Relaxed surfaces of W52Zr8Bi8Rb4Sr (P4/mmm)

Miller indices refer to the conventional cell with roughly a = 6.3 Å, c = 39.8 Å. A slab's termination, or an adsorbate's site, needn't be the most stable one. Unless it was free, the lattice is the bulk crystal's, which may come from another functional.

A (001) slab (8 Bi, 4 Rb, 1 Sr, 52 W and 8 Zr atoms), relaxed in PBEsol with the first 64 atoms held:
73
Lattice="6.3395 0 0 0 6.3395 0 0 0 52.7253" pbc="T T F"
Bi 1.585 1.585 14.545
Bi 4.754 1.585 14.545
Bi 1.585 4.754 14.545
Bi 4.754 4.754 14.545
Zr 0 0 16.887
Zr 3.17 0 16.881
Zr 0 3.17 16.881
Zr 3.17 3.17 16.888
W 1.585 1.585 18.733
W 4.755 1.585 18.733
W 1.585 4.755 18.733
W 4.755 4.755 18.733
W 0 0 20.227
W 3.17 0 20.226
W 0 3.17 20.226
W 3.17 3.17 20.227
W 1.585 1.585 21.842
W 4.755 1.585 21.842
W 1.585 4.755 21.842
W 4.755 4.755 21.842
W 0 0 23.38
W 3.17 0 23.379
W 0 3.17 23.379
W 3.17 3.17 23.38
W 1.585 1.585 24.966
W 4.755 1.585 24.966
W 1.585 4.755 24.966
W 4.755 4.755 24.966
W 0 0 26.532
W 3.17 0 26.532
W 0 3.17 26.532
W 3.17 3.17 26.532
W 1.585 1.585 28.106
W 4.755 1.585 28.106
W 1.585 4.755 28.106
W 4.755 4.755 28.106
W 0 0 29.679
W 3.17 0 29.679
W 0 3.17 29.679
W 3.17 3.17 29.679
W 1.585 1.585 31.245
W 4.755 1.585 31.245
W 1.585 4.755 31.245
W 4.755 4.755 31.245
W 0 0 32.832
W 3.17 0 32.832
W 0 3.17 32.832
W 3.17 3.17 32.832
W 1.585 1.585 34.369
W 4.755 1.585 34.369
W 1.585 4.755 34.369
W 4.755 4.755 34.369
W 0 0 35.984
W 3.17 0 35.985
W 0 3.17 35.985
W 3.17 3.17 35.984
W 1.585 1.585 37.479
W 4.755 1.585 37.479
W 1.585 4.755 37.479
W 4.755 4.755 37.479
Zr 0 0 39.325
Zr 3.17 0 39.33
Zr 0 3.17 39.33
Zr 3.17 3.17 39.324
Sr 0 0 8.096
Rb 3.17 0 11.476
Rb 0 3.17 11.476
Bi 1.583 1.583 41.673
Bi 4.756 1.583 41.673
Bi 1.583 4.756 41.673
Bi 4.756 4.756 41.673
Rb 3.17 0 44.757
Rb 0 3.17 44.757
